Relaxed structures from a DFT study of the 180° domain wall on (11-20) in wurtzite AlN

They can include metastable forms and reference structures, such as a clean host or a free molecule. Learned potentials proposed many of the starting structures, and made any amorphous part.

The unit cell (AlN), relaxed in r2SCAN+rVV10:
{"group": "P6_3mc", "cell": {"a": 3.042, "c": 5.026}, "sites": [["Al", "2b", "1/3", "2/3", 0.0619], ["N", "2b", "1/3", "2/3", 0.4381]]}

The unit cell (AlN), relaxed in LDA:
{"group": "P6_3mc", "cell": {"a": 3.027, "c": 5.001}, "sites": [["Al", "2b", "1/3", "2/3", 0.062], ["N", "2b", "1/3", "2/3", 0.438]]}

The unit cell (AlN), relaxed in HSE06:
{"group": "P6_3mc", "cell": {"a": 3.042, "c": 5.023}, "sites": [["Al", "2b", "1/3", "2/3", 0.0618], ["N", "2b", "1/3", "2/3", 0.4382]]}

The unit cell (AlN), relaxed in r2SCAN:
{"group": "P6_3mc", "cell": {"a": 3.045, "c": 5.031}, "sites": [["Al", "2b", "1/3", "2/3", 0.0619], ["N", "2b", "1/3", "2/3", 0.4381]]}

The unit cell (AlN), relaxed in PBEsol:
{"group": "P6_3mc", "cell": {"a": 3.051, "c": 5.04}, "sites": [["Al", "2b", "1/3", "2/3", 0.0619], ["N", "2b", "1/3", "2/3", 0.4381]]}
